Relaxed point defects in Sc3MoO6 (R-3)

Each is one defect in a periodic cell, named by the atoms that it adds and removes. Nearby atoms may have rearranged, and its site needn't be the most stable one. Unless it was free, the lattice is the bulk crystal's, which may come from another functional.

One Sc vacancy (Mo8O48Sc23, net moment 1 μB), relaxed in r2SCAN+U:
79
Lattice="-4.4575 7.7205 0 8.9149 0 0 0 20.5881 -14.0135" pbc="T T T"
Mo -0.032 20.653 -13.903
O -1.083 24.597 -13.429
O 1.799 25.519 -13.326
O 3.733 19.688 -13.244
O 7.238 20.523 -12.923
O 1.098 21.74 -12.796
Sc 5.308 21.118 -12.704
Sc 2.225 23.466 -12.707
Sc -3.063 24.902 -12.704
O 0.578 19.145 -12.588
Mo 0 25.672 -12.242
O -3.039 22.961 -11.937
O 3.848 24.588 -11.898
Sc 7.52 18.793 -11.818
Sc 2.201 20.261 -11.789
O 3.469 21.931 -11.78
O 5.374 16.571 -11.216
O 2.635 18.188 -11.207
O 5.495 19.48 -11.226
Mo -4.4 23.158 -10.56
O -1.078 19.072 -9.794
O 1.847 20.402 -9.774
O 3.727 14.544 -9.602
O 7.381 15.621 -9.264
Sc 5.201 15.913 -9.261
O 0.616 14.002 -9.189
O 0.955 16.64 -9.231
Sc 2.28 18.328 -9.182
Sc -3.076 19.731 -9.186
Mo 4.465 12.857 -8.708
O 3.486 16.808 -8.39
O -2.899 17.778 -8.386
O 3.884 19.473 -8.39
Sc 7.561 13.703 -8.335
Sc 2.24 15.098 -8.342
Sc -0.846 17.47 -8.346
O 2.579 12.996 -7.687
O 5.6 14.379 -7.699
O 0.792 18.812 -7.722
Mo 0.013 10.291 -6.995
O 3.661 9.382 -6.316
O -1.032 13.918 -6.305
O 1.857 15.278 -6.291
Sc 5.285 10.801 -5.693
Sc 2.264 13.179 -5.678
Sc -3.072 14.613 -5.691
O 0.596 8.845 -5.596
O 7.369 10.5 -5.599
O 0.961 11.525 -5.586
Mo 4.465 7.72 -5.248
O 3.512 11.626 -4.889
O -2.903 12.657 -4.906
O 3.875 14.317 -4.908
Sc 7.545 8.547 -4.812
Sc 2.197 9.976 -4.814
Sc -0.821 12.35 -4.819
O 2.622 7.881 -4.179
O 5.509 9.245 -4.189
O 0.784 13.769 -4.191
Mo 0.008 5.164 -3.511
O 3.663 4.297 -2.789
O -1.113 8.749 -2.771
O 1.846 10.123 -2.793
Sc 5.261 5.691 -2.17
Sc 2.262 8.054 -2.155
Sc -3.115 9.469 -2.163
O 0.587 3.708 -2.122
O 7.347 5.403 -2.14
O 0.956 6.401 -2.091
Mo -0.023 10.304 -1.769
Sc 7.537 3.455 -1.341
Sc 2.184 4.849 -1.316
O 3.527 6.528 -1.331
Sc -0.837 7.205 -1.283
O -2.962 7.521 -1.283
O 3.844 9.206 -1.305
O 2.607 2.758 -0.721
O 5.5 4.091 -0.721
O 0.719 8.634 -0.707

One O vacancy (Mo8O47Sc24), relaxed in r2SCAN+U:
79
Lattice="-4.4575 7.7205 0 8.9149 0 0 0 20.5881 -14.0135" pbc="T T T"
Mo -4.39 28.142 -13.91
O 3.7 19.715 -13.301
O -1.06 24.213 -13.307
O 1.803 25.551 -13.298
Sc 5.294 21.116 -12.709
Sc 2.265 23.479 -12.707
Sc -3.088 24.888 -12.745
O 7.376 20.766 -12.604
O 0.971 21.803 -12.617
Mo 4.423 18.019 -12.257
O 3.519 21.968 -11.925
O -2.895 22.959 -11.915
O 3.903 24.674 -11.937
Sc 7.472 18.846 -11.808
Sc 2.228 20.326 -11.825
Sc -0.814 22.623 -11.839
O 2.502 18.237 -11.283
O 5.483 19.544 -11.206
O 0.771 24.051 -11.223
Mo 0.01 15.477 -10.525
O 3.67 14.559 -9.809
O -1.082 19.082 -9.8
O 1.848 20.447 -9.804
Sc 5.276 15.972 -9.201
Sc 2.245 18.352 -9.211
Sc -3.105 19.771 -9.185
O 0.586 14.017 -9.133
O 7.363 15.671 -9.138
O 0.953 16.698 -9.117
Mo 4.451 12.88 -8.761
O 3.489 16.798 -8.425
O -2.916 17.813 -8.4
O 3.854 19.473 -8.402
Sc 7.548 13.721 -8.325
Sc 2.185 15.145 -8.322
Sc -0.834 17.505 -8.317
O 2.6 13.044 -7.716
O 5.523 14.401 -7.718
O 0.779 18.915 -7.716
Mo 4.447 18.016 -7.01
O 3.677 9.399 -6.301
O -1.066 13.925 -6.305
O 1.852 15.281 -6.3
Sc 5.284 10.808 -5.688
Sc 2.269 13.176 -5.688
Sc -3.092 14.607 -5.688
O 0.59 8.845 -5.616
O 7.362 10.497 -5.609
O 0.956 11.526 -5.616
Mo 4.46 7.716 -5.25
O 3.5 11.624 -4.896
O -2.905 12.652 -4.904
O 3.867 14.308 -4.891
Sc 7.548 8.548 -4.807
Sc 2.189 9.972 -4.814
Sc -0.824 12.342 -4.816
O 2.614 7.873 -4.203
O 5.521 9.229 -4.195
O 0.786 13.752 -4.207
Mo -4.448 12.855 -3.501
O 3.682 4.235 -2.802
O -1.073 8.747 -2.787
O 1.864 10.105 -2.795
Sc 5.299 5.642 -2.179
Sc 2.308 8.012 -2.162
Sc -3.111 9.423 -2.158
O 0.602 3.676 -2.115
O 7.381 5.336 -2.104
O 0.978 6.365 -2.106
Mo 0.005 10.268 -1.763
O 3.518 6.446 -1.37
O -2.896 7.475 -1.372
Sc 7.574 3.367 -1.317
Sc 2.199 4.816 -1.312
Sc -0.815 7.177 -1.317
O 3.879 9.138 -1.332
O 2.618 2.727 -0.7
O 5.539 4.052 -0.727
O 0.8 8.597 -0.71

One Mo vacancy (Mo7O48Sc24, net moment 2 μB), relaxed in r2SCAN+U:
79
Lattice="-4.4575 7.7205 0 8.9149 0 0 0 20.5881 -14.0135" pbc="T T T"
Mo 8.897 20.583 -13.998
O 3.67 19.683 -13.332
O -1.097 24.2 -13.321
O 1.843 25.558 -13.334
Sc 5.268 21.066 -12.694
Sc 2.227 23.456 -12.696
Sc -3.096 24.913 -12.678
O 0.565 19.121 -12.623
O 7.343 20.798 -12.62
O 0.946 21.812 -12.621
Mo -0.013 25.719 -12.266
O 3.498 21.936 -11.935
O -2.964 22.936 -11.87
O 3.857 24.564 -11.867
Sc 7.522 18.842 -11.783
Sc 2.185 20.259 -11.79
Sc -0.835 22.635 -11.785
O 2.593 18.134 -11.243
O 5.484 19.529 -11.231
O 0.795 24.053 -11.244
Mo 4.442 23.146 -10.528
O 3.59 14.714 -9.836
O -1.205 18.903 -9.828
O 2.084 20.39 -9.84
O 0.586 13.997 -9.293
O 7.386 15.685 -9.288
Sc 5.202 15.868 -9.184
O 0.96 16.64 -9.194
Sc 2.237 18.395 -9.167
Sc -2.981 19.74 -9.159
Sc 7.449 13.715 -8.368
Sc 2.238 15.057 -8.358
O 3.51 16.814 -8.315
Sc -0.735 17.588 -8.345
O -2.919 17.762 -8.223
O 3.886 19.459 -8.206
O 2.389 13.058 -7.653
O 5.666 14.554 -7.676
O 0.88 18.739 -7.671
Mo 0.03 10.306 -6.997
O 3.669 9.436 -6.256
O -1.034 13.925 -6.274
O 1.899 15.301 -6.248
Sc 5.313 10.809 -5.739
Sc 2.254 13.205 -5.72
Sc -3.035 14.62 -5.742
O 0.588 8.881 -5.639
O 7.428 10.526 -5.642
O 0.981 11.521 -5.583
Mo 4.476 7.742 -5.254
O -2.904 12.664 -4.874
Sc 7.548 8.569 -4.82
Sc 2.212 9.982 -4.81
O 3.538 11.653 -4.792
Sc -0.799 12.383 -4.82
O 3.912 14.317 -4.789
O 2.619 7.916 -4.207
O 5.564 9.256 -4.212
O 0.775 13.768 -4.196
Mo 4.463 12.874 -3.525
O 3.677 4.259 -2.792
O -1.073 8.775 -2.79
O 1.837 10.127 -2.784
O 0.566 3.727 -2.217
O 7.375 5.353 -2.15
Sc 5.266 5.67 -2.185
O 0.93 6.37 -2.218
Sc 2.274 8.05 -2.195
Sc -3.093 9.444 -2.197
Mo 4.446 2.57 -1.747
O 3.47 6.485 -1.399
O -2.918 7.502 -1.395
O 3.87 9.182 -1.4
Sc 7.518 3.406 -1.303
Sc 2.194 4.829 -1.317
Sc -0.846 7.204 -1.311
O 2.567 2.75 -0.74
O 5.522 4.098 -0.716
O 0.774 8.578 -0.731
